Relaxed structures: amorphous Lu0.7Al0.3O0.91N0.39 on 4H-SiC

The learned potential PET-MAD made the insulator by melting and quenching. DFT then relaxed each cell, the stacks only partly.

A periodic stack with two interfaces, and hydrogen caps where the channel is cut (Al13C120H24Lu31N20O48Si120), relaxed in r2SCAN:
376
Lattice="9.2284 5.328 0 -9.2284 5.328 0 0 0 45.63" pbc="T T T"
Si -1.6 2.69 0.03
Si 0.001 5.346 0.006
Si 1.534 7.922 0.017
Si 4.526 7.943 0.029
Si -6.191 5.356 0.318
Si -3.058 5.351 0.332
C -3.082 7.137 0.542
C -0.055 1.774 0.619
C 3.05 1.802 0.609
C -4.625 4.444 0.597
C 1.522 4.439 0.621
C 7.691 4.446 0.577
C 4.636 4.457 0.572
C -0.029 7.114 0.633
C 6.104 7.125 0.616
C 1.537 9.74 0.618
C -1.54 4.459 0.688
C 3.049 7.066 0.68
Si -0.016 1.775 2.492
Si 3.066 1.791 2.529
Si 1.539 4.444 2.486
Si 4.621 4.45 2.46
Si 7.687 4.443 2.462
Si -3.069 7.123 2.517
Si -0.001 7.107 2.5
Si 3.072 7.077 2.523
Si 6.142 7.089 2.493
Si 1.529 9.761 2.537
Si -4.614 4.432 2.58
Si -1.528 4.442 2.566
C -1.538 0.888 3.142
C 1.538 0.888 3.142
C -6.152 3.552 3.142
C -3.076 3.552 3.142
C 0 3.552 3.142
C 3.076 3.552 3.142
C 6.152 3.552 3.142
C -4.614 6.216 3.142
C -1.538 6.216 3.142
C 1.538 6.216 3.142
C 4.614 6.216 3.142
C 0 8.88 3.142
Si -1.538 0.888 5.036
Si 1.538 0.888 5.036
Si -6.152 3.552 5.036
Si -3.076 3.552 5.036
Si 0 3.552 5.036
Si 3.076 3.552 5.036
Si 6.152 3.552 5.036
Si -4.614 6.216 5.036
Si -1.538 6.216 5.036
Si 1.538 6.216 5.036
Si 4.614 6.216 5.036
Si 0 8.88 5.036
C -3.076 1.776 5.666
C 0 1.776 5.666
C 3.076 1.776 5.666
C -7.69 4.44 5.666
C -4.614 4.44 5.666
C -1.538 4.44 5.666
C 1.538 4.44 5.666
C 4.614 4.44 5.666
C 7.69 4.44 5.666
C -3.076 7.104 5.666
C 0 7.104 5.666
C 3.076 7.104 5.666
Si -3.076 1.776 7.554
Si 0 1.776 7.554
Si 3.076 1.776 7.554
Si -7.69 4.44 7.554
Si -4.614 4.44 7.554
Si -1.538 4.44 7.554
Si 1.538 4.44 7.554
Si 4.614 4.44 7.554
Si 7.69 4.44 7.554
Si -3.076 7.104 7.554
Si 0 7.104 7.554
Si 3.076 7.104 7.554
C 0 0 8.178
C -4.614 2.664 8.178
C -1.538 2.664 8.178
C 1.538 2.664 8.178
C 4.614 2.664 8.178
C -6.152 5.328 8.178
C -3.076 5.328 8.178
C 0 5.328 8.178
C 3.076 5.328 8.178
C 6.152 5.328 8.178
C -1.538 7.992 8.178
C 1.538 7.992 8.178
Si 0 0 10.071
Si -4.614 2.664 10.071
Si -1.538 2.664 10.071
Si 1.538 2.664 10.071
Si 4.614 2.664 10.071
Si -6.152 5.328 10.071
Si -3.076 5.328 10.071
Si 0 5.328 10.071
Si 3.076 5.328 10.071
Si 6.152 5.328 10.071
Si -1.538 7.992 10.071
Si 1.538 7.992 10.071
C -3.076 1.776 10.702
C 0 1.776 10.702
C 3.076 1.776 10.702
C -7.69 4.44 10.702
C -4.614 4.44 10.702
C -1.538 4.44 10.702
C 1.538 4.44 10.702
C 4.614 4.44 10.702
C 7.69 4.44 10.702
C -3.076 7.104 10.702
C 0 7.104 10.702
C 3.076 7.104 10.702
H -3.076 1.776 11.772
H 0 1.776 11.772
H 3.076 1.776 11.772
H -7.69 4.44 11.772
H -4.614 4.44 11.772
H -1.538 4.44 11.772
H 1.538 4.44 11.772
H 4.614 4.44 11.772
H 7.69 4.44 11.772
H -3.076 7.104 11.772
H 0 7.104 11.772
H 3.076 7.104 11.772
H -3.076 1.776 15.632
H 0 1.776 15.632
H 3.076 1.776 15.632
H -7.69 4.44 15.632
H -4.614 4.44 15.632
H -1.538 4.44 15.632
H 1.538 4.44 15.632
H 4.614 4.44 15.632
H 7.69 4.44 15.632
H -3.076 7.104 15.632
H 0 7.104 15.632
H 3.076 7.104 15.632
C -3.076 1.776 16.702
C 0 1.776 16.702
C 3.076 1.776 16.702
C -7.69 4.44 16.702
C -4.614 4.44 16.702
C -1.538 4.44 16.702
C 1.538 4.44 16.702
C 4.614 4.44 16.702
C 7.69 4.44 16.702
C -3.076 7.104 16.702
C 0 7.104 16.702
C 3.076 7.104 16.702
Si 0 0 17.333
Si -4.614 2.664 17.333
Si -1.538 2.664 17.333
Si 1.538 2.664 17.333
Si 4.614 2.664 17.333
Si -6.152 5.328 17.333
Si -3.076 5.328 17.333
Si 0 5.328 17.333
Si 3.076 5.328 17.333
Si 6.152 5.328 17.333
Si -1.538 7.992 17.333
Si 1.538 7.992 17.333
C 0 0 19.227
C -4.614 2.664 19.227
C -1.538 2.664 19.227
C 1.538 2.664 19.227
C 4.614 2.664 19.227
C -6.152 5.328 19.227
C -3.076 5.328 19.227
C 0 5.328 19.227
C 3.076 5.328 19.227
C 6.152 5.328 19.227
C -1.538 7.992 19.227
C 1.538 7.992 19.227
Si -3.076 1.776 19.85
Si 0 1.776 19.85
Si 3.076 1.776 19.85
Si -7.69 4.44 19.85
Si -4.614 4.44 19.85
Si -1.538 4.44 19.85
Si 1.538 4.44 19.85
Si 4.614 4.44 19.85
Si 7.69 4.44 19.85
Si -3.076 7.104 19.85
Si 0 7.104 19.85
Si 3.076 7.104 19.85
C -3.076 1.776 21.738
C 0 1.776 21.738
C 3.076 1.776 21.738
C -7.69 4.44 21.738
C -4.614 4.44 21.738
C -1.538 4.44 21.738
C 1.538 4.44 21.738
C 4.614 4.44 21.738
C 7.69 4.44 21.738
C -3.076 7.104 21.738
C 0 7.104 21.738
C 3.076 7.104 21.738
Si -1.538 0.888 22.369
Si 1.538 0.888 22.369
Si -6.152 3.552 22.369
Si -3.076 3.552 22.369
Si 0 3.552 22.369
Si 3.076 3.552 22.369
Si 6.152 3.552 22.369
Si -4.614 6.216 22.369
Si -1.538 6.216 22.369
Si 1.538 6.216 22.369
Si 4.614 6.216 22.369
Si 0 8.88 22.369
C -1.538 0.888 24.262
C 1.538 0.888 24.262
C -6.152 3.552 24.262
C -3.076 3.552 24.262
C 0 3.552 24.262
C 3.076 3.552 24.262
C 6.152 3.552 24.262
C -4.614 6.216 24.262
C -1.538 6.216 24.262
C 1.538 6.216 24.262
C 4.614 6.216 24.262
C 0 8.88 24.262
Si 0.001 1.772 24.898
Si -7.688 4.438 24.882
Si -4.608 4.434 24.894
Si -1.546 4.439 24.921
Si 1.538 4.441 24.869
Si 4.629 4.442 24.883
Si 7.689 4.447 24.913
Si -6.149 7.104 24.855
Si -3.065 7.082 24.909
Si -0.003 7.103 24.89
Si 3.077 7.109 24.868
Si 6.153 7.1 24.932
C 1.554 4.448 26.75
C -6.122 7.107 26.718
C 3.074 7.115 26.733
C -3.077 1.776 26.841
C 0.03 1.762 26.776
C -7.668 4.433 26.766
C -4.618 4.422 26.806
C -1.541 4.426 26.828
C 4.654 4.436 26.758
C 7.704 4.449 26.808
C -3.048 7.043 26.828
C -0.001 7.096 26.777
Si 1.564 2.67 27.323
Si -6.144 5.342 27.323
Si 3.114 5.344 27.295
Si -4.565 7.989 27.305
Si -9.192 5.319 27.412
Si 0.011 5.312 27.371
Si -1.527 8.002 27.409
Si 1.535 7.981 27.389
Si 4.588 7.976 27.401
Si -1.495 2.638 27.514
Si -3.094 5.229 27.54
Si 6.177 5.327 27.539
O 3.236 5.489 28.917
O 1.836 2.72 28.953
O 0.095 5.287 29.029
O -6.101 5.509 29
O -4.558 7.901 28.965
O -1.551 8.045 29.048
O 1.454 8.009 29.013
O -9.069 5.273 29.055
O 4.412 7.95 29.099
N -1.339 2.618 29.168
O -3.233 4.895 29.234
N 6.126 5.311 29.27
Al -5.999 7.178 29.653
Al 4.639 6.226 29.942
Lu -1.183 0.879 30.439
Al -4.382 3.886 30.38
Lu -1.313 4.265 30.439
Lu -7.526 4.432 30.396
Lu 2.111 4.441 30.384
Lu -0.084 7.065 30.357
Lu -3.079 8.633 30.492
N 3.141 2.571 31.293
O -2.047 6.677 31.251
N -3.68 2.42 31.44
N 3.856 5.4 31.446
O 0.476 5.166 31.534
O 0.994 8.246 31.616
N -5.442 4.885 31.702
O -0.835 2.504 31.92
O 7.398 4.541 31.879
N -8.358 5.715 32.022
Al -6.725 6.5 32.294
Al 4.589 6.582 32.608
Al -2.4 2.806 32.654
O -1.983 4.465 32.969
Lu -3.228 6.192 32.966
O -3.636 8.244 32.996
Lu 3.688 3.839 33.051
Lu 0.406 9.247 33.349
Al -5.566 4.058 33.404
Al 6.657 4.251 33.443
Lu 0.031 5.34 33.62
O 3.689 7.659 33.62
Lu -0.009 1.694 33.722
O 5.297 5.383 33.818
N 2.32 2.044 33.953
O 0.483 7.292 34.093
O -2.255 2.069 34.216
O 2.163 5.019 34.323
O -4.329 4.885 34.359
O -6.957 4.368 34.515
O -1.783 6.276 34.805
N -1.407 9.499 34.855
Al 1.86 3.436 35.148
Lu 2.321 7.07 35.209
N 0.02 3.469 35.264
Lu -2.343 4.191 35.372
Lu -5.933 6.202 35.681
Al -0.987 7.713 35.745
Lu 6.229 5.921 35.836
O 3.323 3.227 36.105
O 4.118 6.547 36.424
O 0.661 7.31 36.571
O -2.45 2.422 36.781
O -3.992 5.148 36.918
O 1.692 1.083 36.979
Lu -0.401 2.731 37.406
Lu -4.581 3.104 37.497
N -1.802 7.505 37.464
Lu 3.743 4.586 37.64
O 5.894 5.092 37.941
Al -2.708 5.947 37.87
N -1.318 4.663 38.074
Lu 0.121 6.307 38.324
O 2.771 8.793 38.38
Lu -7.909 5.137 38.525
O 1.993 5.254 38.617
O -0.575 0.946 38.654
O 4.337 2.955 38.849
Lu -2.829 8.608 38.989
O -3.715 2.893 39.322
O -3.187 6.346 39.609
Lu 6.751 6.461 39.629
O -6.676 5.507 40.168
Lu -2.181 4.458 40.285
Lu -5.729 3.347 40.5
Lu -5.251 6.97 40.459
Lu 2.129 5.319 40.726
O 6.827 4.514 40.844
N -0.16 5.2 41.129
N -1.522 2.156 41.408
N 3.242 3.479 41.478
N 4.378 6.614 41.529
N 1.86 7.448 41.478
O -3.988 4.317 41.585
Lu 5.024 4.724 42.246
Lu 8.072 5.499 42.472
Lu -3.367 2.541 42.619
Lu -0.006 6.95 42.602
Lu -0.164 3.515 42.659
Al 2.999 7.011 42.998
Al 2.894 3.413 43.255
N 3.101 5.262 43.808
N 6.362 5.583 43.771
N 1.415 2.655 43.886
O 4.441 2.734 43.947
O -1.448 7.998 43.873
O -9.026 5.255 43.993
O -0.144 5.316 44.021
O 1.579 7.706 44.048
O -1.73 2.983 44.074
O 4.235 8.023 44.057
Si 6.193 5.374 45.45
Si 3.068 5.306 45.528
Si -1.502 8.031 45.488
Si 0 0.002 45.573
Si 1.44 2.669 45.551
Si 4.593 2.706 45.565

A periodic stack with two interfaces, and hydrogen caps where the channel is cut (Al13C120H24Lu31N20O48Si120), relaxed in r2SCAN:
376
Lattice="9.2284 5.328 0 -9.2284 5.328 0 0 0 45.3187" pbc="T T T"
Si -4.622 2.683 0.019
Si 1.52 2.677 0.04
Si -6.163 5.352 0.002
Si 3.086 5.36 0.054
Si -1.54 8.001 0.097
Si 1.533 8.04 0.051
C -3.069 1.793 0.593
C -0.009 1.786 0.631
C 3.062 1.795 0.621
C -7.701 4.48 0.615
C -4.608 4.465 0.588
C -1.521 4.452 0.558
C 1.541 4.46 0.618
C 4.618 4.458 0.602
C 7.693 4.457 0.624
C -3.093 7.106 0.623
C 0.006 7.117 0.666
C 3.078 7.132 0.666
Si -3.073 1.776 2.5
Si -0.003 1.774 2.514
Si 3.076 1.778 2.509
Si -7.695 4.449 2.51
Si -4.61 4.447 2.495
Si -1.535 4.442 2.487
Si 1.536 4.444 2.518
Si 4.62 4.441 2.5
Si 7.69 4.445 2.51
Si -3.086 7.099 2.501
Si 0.001 7.101 2.533
Si 3.079 7.109 2.53
C -1.538 0.888 3.142
C 1.538 0.888 3.142
C -6.152 3.552 3.142
C -3.076 3.552 3.142
C 0 3.552 3.142
C 3.076 3.552 3.142
C 6.152 3.552 3.142
C -4.614 6.216 3.142
C -1.538 6.216 3.142
C 1.538 6.216 3.142
C 4.614 6.216 3.142
C 0 8.88 3.142
Si -1.538 0.888 5.036
Si 1.538 0.888 5.036
Si -6.152 3.552 5.036
Si -3.076 3.552 5.036
Si 0 3.552 5.036
Si 3.076 3.552 5.036
Si 6.152 3.552 5.036
Si -4.614 6.216 5.036
Si -1.538 6.216 5.036
Si 1.538 6.216 5.036
Si 4.614 6.216 5.036
Si 0 8.88 5.036
C -3.076 1.776 5.666
C 0 1.776 5.666
C 3.076 1.776 5.666
C -7.69 4.44 5.666
C -4.614 4.44 5.666
C -1.538 4.44 5.666
C 1.538 4.44 5.666
C 4.614 4.44 5.666
C 7.69 4.44 5.666
C -3.076 7.104 5.666
C 0 7.104 5.666
C 3.076 7.104 5.666
Si -3.076 1.776 7.554
Si 0 1.776 7.554
Si 3.076 1.776 7.554
Si -7.69 4.44 7.554
Si -4.614 4.44 7.554
Si -1.538 4.44 7.554
Si 1.538 4.44 7.554
Si 4.614 4.44 7.554
Si 7.69 4.44 7.554
Si -3.076 7.104 7.554
Si 0 7.104 7.554
Si 3.076 7.104 7.554
C 0 0 8.178
C -4.614 2.664 8.178
C -1.538 2.664 8.178
C 1.538 2.664 8.178
C 4.614 2.664 8.178
C -6.152 5.328 8.178
C -3.076 5.328 8.178
C 0 5.328 8.178
C 3.076 5.328 8.178
C 6.152 5.328 8.178
C -1.538 7.992 8.178
C 1.538 7.992 8.178
Si 0 0 10.071
Si -4.614 2.664 10.071
Si -1.538 2.664 10.071
Si 1.538 2.664 10.071
Si 4.614 2.664 10.071
Si -6.152 5.328 10.071
Si -3.076 5.328 10.071
Si 0 5.328 10.071
Si 3.076 5.328 10.071
Si 6.152 5.328 10.071
Si -1.538 7.992 10.071
Si 1.538 7.992 10.071
C -3.076 1.776 10.702
C 0 1.776 10.702
C 3.076 1.776 10.702
C -7.69 4.44 10.702
C -4.614 4.44 10.702
C -1.538 4.44 10.702
C 1.538 4.44 10.702
C 4.614 4.44 10.702
C 7.69 4.44 10.702
C -3.076 7.104 10.702
C 0 7.104 10.702
C 3.076 7.104 10.702
H -3.076 1.776 11.772
H 0 1.776 11.772
H 3.076 1.776 11.772
H -7.69 4.44 11.772
H -4.614 4.44 11.772
H -1.538 4.44 11.772
H 1.538 4.44 11.772
H 4.614 4.44 11.772
H 7.69 4.44 11.772
H -3.076 7.104 11.772
H 0 7.104 11.772
H 3.076 7.104 11.772
H -3.076 1.776 15.632
H 0 1.776 15.632
H 3.076 1.776 15.632
H -7.69 4.44 15.632
H -4.614 4.44 15.632
H -1.538 4.44 15.632
H 1.538 4.44 15.632
H 4.614 4.44 15.632
H 7.69 4.44 15.632
H -3.076 7.104 15.632
H 0 7.104 15.632
H 3.076 7.104 15.632
C -3.076 1.776 16.702
C 0 1.776 16.702
C 3.076 1.776 16.702
C -7.69 4.44 16.702
C -4.614 4.44 16.702
C -1.538 4.44 16.702
C 1.538 4.44 16.702
C 4.614 4.44 16.702
C 7.69 4.44 16.702
C -3.076 7.104 16.702
C 0 7.104 16.702
C 3.076 7.104 16.702
Si 0 0 17.333
Si -4.614 2.664 17.333
Si -1.538 2.664 17.333
Si 1.538 2.664 17.333
Si 4.614 2.664 17.333
Si -6.152 5.328 17.333
Si -3.076 5.328 17.333
Si 0 5.328 17.333
Si 3.076 5.328 17.333
Si 6.152 5.328 17.333
Si -1.538 7.992 17.333
Si 1.538 7.992 17.333
C 0 0 19.227
C -4.614 2.664 19.227
C -1.538 2.664 19.227
C 1.538 2.664 19.227
C 4.614 2.664 19.227
C -6.152 5.328 19.227
C -3.076 5.328 19.227
C 0 5.328 19.227
C 3.076 5.328 19.227
C 6.152 5.328 19.227
C -1.538 7.992 19.227
C 1.538 7.992 19.227
Si -3.076 1.776 19.85
Si 0 1.776 19.85
Si 3.076 1.776 19.85
Si -7.69 4.44 19.85
Si -4.614 4.44 19.85
Si -1.538 4.44 19.85
Si 1.538 4.44 19.85
Si 4.614 4.44 19.85
Si 7.69 4.44 19.85
Si -3.076 7.104 19.85
Si 0 7.104 19.85
Si 3.076 7.104 19.85
C -3.076 1.776 21.738
C 0 1.776 21.738
C 3.076 1.776 21.738
C -7.69 4.44 21.738
C -4.614 4.44 21.738
C -1.538 4.44 21.738
C 1.538 4.44 21.738
C 4.614 4.44 21.738
C 7.69 4.44 21.738
C -3.076 7.104 21.738
C 0 7.104 21.738
C 3.076 7.104 21.738
Si -1.538 0.888 22.369
Si 1.538 0.888 22.369
Si -6.152 3.552 22.369
Si -3.076 3.552 22.369
Si 0 3.552 22.369
Si 3.076 3.552 22.369
Si 6.152 3.552 22.369
Si -4.614 6.216 22.369
Si -1.538 6.216 22.369
Si 1.538 6.216 22.369
Si 4.614 6.216 22.369
Si 0 8.88 22.369
C -1.538 0.888 24.262
C 1.538 0.888 24.262
C -6.152 3.552 24.262
C -3.076 3.552 24.262
C 0 3.552 24.262
C 3.076 3.552 24.262
C 6.152 3.552 24.262
C -4.614 6.216 24.262
C -1.538 6.216 24.262
C 1.538 6.216 24.262
C 4.614 6.216 24.262
C 0 8.88 24.262
Si 0.001 1.758 24.906
Si -4.624 4.439 24.916
Si -1.544 4.436 24.896
Si 1.538 4.442 24.911
Si 4.611 4.436 24.886
Si -6.149 7.103 24.909
Si -3.079 7.091 24.878
Si 0.005 7.096 24.867
Si 3.088 7.094 24.899
Si 6.143 7.105 24.885
Si -1.528 9.772 24.868
Si 1.536 9.766 24.899
C -3.071 7.058 26.743
C 0.019 7.083 26.721
C -1.522 9.768 26.744
C -0.004 1.722 26.847
C -4.645 4.435 26.832
C -1.556 4.405 26.803
C 1.524 4.43 26.836
C 4.617 4.419 26.765
C -6.151 7.1 26.815
C 3.119 7.057 26.78
C 6.138 7.095 26.786
C 1.538 9.742 26.784
Si 6.157 5.303 27.295
Si -1.526 7.964 27.279
Si -1.553 2.621 27.386
Si 1.53 2.636 27.403
Si -3.102 5.304 27.429
Si -0.034 5.346 27.402
Si 1.593 7.934 27.381
Si -4.57 7.97 27.44
Si -6.199 5.326 27.462
Si 3.096 5.293 27.466
Si 4.596 7.995 27.495
Si 0.023 10.576 27.488
O 6.236 5.314 29.008
O -0.247 5.377 29.047
N 1.638 7.861 29.049
N -1.492 8.08 28.966
O -1.636 2.487 29.071
O 1.448 2.619 29.079
O 3.135 5.208 29.126
O -3.139 5.293 29.102
O -6.31 5.404 29.107
N -4.4 8.046 29.124
N -4.535 2.647 29.239
O 0.102 10.335 29.219
Al 6.144 6.982 29.745
Al 0.124 8.492 29.662
Al -2.955 8.941 29.684
Lu 3.088 3.183 30.271
Lu -0.135 3.616 30.276
Lu -1.782 6.384 30.335
Lu 3.055 7.072 30.367
Lu -4.842 4.873 30.494
Lu -7.955 5.619 31.067
O -0.032 7.675 31.259
O -2.652 8.384 31.327
O 5.983 6.588 31.418
O -6.096 6.635 31.534
O -6.267 3.679 31.576
O -0.178 1.963 31.711
N 1.642 4.114 31.657
O -1.151 4.885 31.722
Al -1.263 8.518 32.421
O -0.203 9.981 32.563
Lu 0.912 5.883 32.661
O -4.092 4.958 32.784
Lu 7.408 6.33 32.84
Al 0.868 2.987 32.907
O 3.179 6.412 32.857
Lu -5.2 3.123 33.419
O -1.091 7.101 33.518
O 6.687 4.283 33.707
Lu -2.048 4.67 33.703
Lu -5.833 6.376 33.713
N 1.321 1.481 33.87
Lu 4.417 4.699 33.91
O -2.687 2.561 34.001
N 0.287 4.306 34.223
O -6.612 4.377 34.516
Lu 0.52 10.205 34.643
N 3.58 2.936 35.061
Lu -2.028 8.051 35.214
O 4.988 5.61 35.616
O -1.904 5.727 35.625
Lu 1.01 2.726 35.698
O -4.258 3.801 35.772
O 2.281 6.82 35.808
O -0.565 1.06 35.909
Lu 0.312 6.016 35.915
N -0.117 8.476 36.06
Lu -3.186 2.054 36.163
Lu 2.933 8.765 36.583
Al -5.12 7.654 36.718
O -3.339 7.558 36.78
O 1.287 4.47 36.96
Lu -3.266 5.251 37.135
Lu 3.355 5.407 37.064
O -5.433 5.907 37.125
O 4.156 7.33 37.744
N -2.049 2.76 37.935
Lu -0.785 1.02 37.989
Lu -0.057 8.456 38.204
O 1.051 1.972 38.285
N 4.08 3.2 38.363
Al -3.295 8.165 38.498
O -0.177 6.372 38.631
N 1.949 9.266 38.591
N 7.266 4.21 38.691
Lu -6.533 6.028 39.019
O -2.914 6.431 39.016
Lu 0.797 4.161 39.056
O 2.654 5.439 39.14
Lu 3.052 7.588 39.658
Al 3.559 4.09 39.916
Al -1.427 6.087 39.945
Lu -2.451 2.933 40.054
Al 6.638 5.101 40.134
N -0.934 4.398 40.521
O 2.118 3.32 40.786
N 5.064 4.575 40.848
O -4.448 2.839 40.867
O -5.641 5.822 40.929
N -1.67 1.103 40.968
O -1.655 7.122 41.344
O 2.431 6.702 41.481
Lu 4.515 6.326 42.337
Lu 0.039 3.639 42.371
Lu -4.663 4.481 42.447
Lu 2.946 1.9 42.451
Lu -3.096 8.711 42.491
Al 7.728 6.192 42.849
Al -1.517 6.317 42.923
Al 1.629 6.488 42.989
N -2.954 5.336 43.468
N 6.216 5.362 43.523
N 0.091 5.502 43.483
O -0.122 0.123 43.633
O -1.421 2.549 43.589
N 4.531 2.704 43.55
O -4.643 2.688 43.684
O 1.434 2.712 43.699
O -6.152 5.405 43.67
O 2.992 5.527 43.717
O -1.543 7.899 43.775
O 1.525 8.012 43.758
Si -3.065 5.345 45.196
Si -0.009 0.017 45.267
Si -1.526 2.669 45.297
Si 4.598 2.677 45.253
Si 6.158 5.335 45.263
Si 0.025 5.368 45.297
